Relaxed structures: I-42m Cu2ZnGeS4(110) on P42/nmc ZrO2(100)

1 cell of Cu2ZnGeS4(110) on 2 of ZrO2(100), with [1-11] along [011]; the film is strained by −1.7% and −3.4% in the plane and +2.0% along its normal. The learned potential PET-MAD placed the film on the substrate, for up to three pairs of terminations. DFT then relaxed up to 6 Å on each side of the interface, with the rest of the substrate held and the rest of the film rigid, and the same atoms of each slab alone.

The interface (12 Cu, 6 Ge, 44 O, 24 S, 6 Zn and 22 Zr atoms), relaxed in r2SCAN+rVV10:
114
Lattice="3.5958 5.2012 0 -3.5958 5.2012 0 0 0 56" pbc="T T F"
O -1.799 6.178 6.521
O 1.797 6.178 6.521
O -1.799 3.429 6.576
O 1.797 3.428 6.576
Zr 0 2.107 6.86
Zr 0 7.309 6.86
Zr -1.797 4.759 8.126
Zr 1.799 4.759 8.126
O 0.001 0.749 8.379
O -0.001 3.389 8.413
O 0.001 5.95 8.379
O -0.001 8.59 8.413
O -1.8 4.185 10.189
O 1.796 4.185 10.189
Zr 0.003 2.546 10.347
O -1.797 6.799 10.344
O 1.799 6.799 10.344
Zr 0.003 7.747 10.347
O 0 1.041 12.031
O 0 3.642 12.031
Zr -1.798 5.201 12.031
Zr 1.798 5.201 12.031
O 0 6.242 12.031
O 0 8.843 12.031
Zr 0 2.601 13.829
O -1.798 4.16 13.829
O 1.798 4.16 13.829
O -1.798 6.761 13.829
O 1.798 6.761 13.829
Zr 0 7.802 13.829
O 0 1.041 15.627
O 0 3.642 15.627
Zr -1.798 5.201 15.627
Zr 1.798 5.201 15.627
O 0 6.242 15.627
O 0 8.843 15.627
Zr 0 2.601 17.425
O -1.798 4.16 17.425
O 1.798 4.16 17.425
O -1.798 6.761 17.425
O 1.798 6.761 17.425
Zr 0 7.802 17.425
O 0 1.041 19.223
O 0 3.642 19.223
Zr -1.798 5.201 19.223
Zr 1.798 5.201 19.223
O 0 6.242 19.223
O 0 8.843 19.223
Zr 0.004 2.528 20.924
O 1.792 6.802 20.945
O 1.864 4.198 21.023
O -1.781 6.775 21.001
Zr 0.001 7.811 20.984
O -1.886 4.194 21.066
O 0.057 3.571 22.692
O -0.02 0.952 22.827
O 0.075 6.15 22.858
O -0.136 8.744 22.919
Zr 1.79 4.975 22.994
Zr -1.765 5.083 22.983
Zr 0.015 2.427 24.354
O -1.733 3.75 24.489
Zr 0.146 7.534 24.509
O -1.748 6.589 24.585
O 1.395 3.939 24.749
O 1.879 6.45 24.794
Cu 1.851 4.832 26.435
S 0.08 8.713 26.89
S -2.024 5.938 28.218
S 1.396 5.818 28.329
Ge -0.314 7.321 28.5
Zn -0.308 1.688 28.97
Cu -2.182 4.856 30.2
Cu 1.488 4.707 30.296
S -0.297 8.564 30.372
S -0.373 3.407 30.451
S -2.2 5.924 32.22
S 1.495 5.908 32.227
Ge -0.36 2.101 32.282
Zn -0.348 7.295 32.291
S -0.353 3.393 34.093
Cu -2.148 4.746 34.159
Cu 1.445 4.744 34.151
S -0.352 8.596 34.219
Zn -0.368 2.116 36.054
S -2.119 5.949 36.053
S 1.388 5.94 36.053
Ge -0.362 7.307 36.053
Cu -2.151 4.744 37.948
S -0.353 8.594 37.889
S -0.352 3.395 38.015
Cu 1.448 4.746 37.956
S -2.208 5.94 39.85
S 1.477 5.949 39.85
Ge -0.362 2.106 39.85
Zn -0.368 7.317 39.851
S -0.353 3.393 41.686
Cu 1.445 4.744 41.745
Cu -2.148 4.746 41.753
S -0.352 8.596 41.812
Zn -0.368 2.116 43.648
S -2.119 5.949 43.647
S 1.388 5.94 43.646
Ge -0.362 7.307 43.647
S -0.376 8.647 45.424
Cu -2.093 4.702 45.512
S -0.319 3.337 45.651
Cu 1.382 4.859 45.653
Zn -0.23 6.96 46.916
S -2.204 5.964 47.393
Ge -0.401 2.147 47.611
S 1.542 5.853 47.666
Cu -1.467 4.594 48.818
S -0.176 3.112 49.531

The strained slab of I-42m Cu2ZnGeS4(110) alone (12 Cu, 6 Ge, 24 S and 6 Zn atoms), relaxed in r2SCAN+rVV10:
48
Lattice="3.5958 5.2012 0 -3.5958 5.2012 0 0 0 38.4" pbc="T T F"
S -0.155 8.337 7.615
Cu 2.138 4.616 8.328
S -2.066 5.877 9.464
Ge -0.403 7.367 9.526
S 1.386 5.972 9.755
Zn -0.239 1.774 10.245
Cu -2.213 4.847 11.462
S -0.325 8.548 11.486
Cu 1.499 4.719 11.634
S -0.373 3.453 11.745
Ge -0.356 2.115 13.547
S -2.203 5.933 13.467
S 1.484 5.953 13.515
Zn -0.366 7.341 13.477
S -0.35 3.409 15.346
Cu -2.146 4.762 15.412
Cu 1.448 4.76 15.404
S -0.35 8.612 15.472
Zn -0.366 2.132 17.308
S -2.117 5.965 17.306
S 1.39 5.956 17.306
Ge -0.359 7.323 17.306
S -0.35 8.61 19.142
Cu -2.148 4.76 19.201
Cu 1.45 4.762 19.209
S -0.35 3.411 19.268
Ge -0.359 2.122 21.103
S -2.206 5.956 21.103
S 1.479 5.965 21.103
Zn -0.366 7.333 21.104
S -0.35 3.409 22.939
Cu -2.146 4.762 23.006
Cu 1.448 4.76 22.997
S -0.35 8.612 23.065
Zn -0.366 2.132 24.901
S -2.117 5.965 24.9
S 1.39 5.956 24.899
Ge -0.359 7.323 24.9
S -0.374 8.663 26.677
Cu -2.091 4.718 26.765
S -0.316 3.353 26.904
Cu 1.385 4.875 26.906
Zn -0.228 6.977 28.169
S -2.202 5.98 28.646
Ge -0.399 2.164 28.864
S 1.544 5.869 28.919
Cu -1.465 4.61 30.071
S -0.173 3.129 30.784
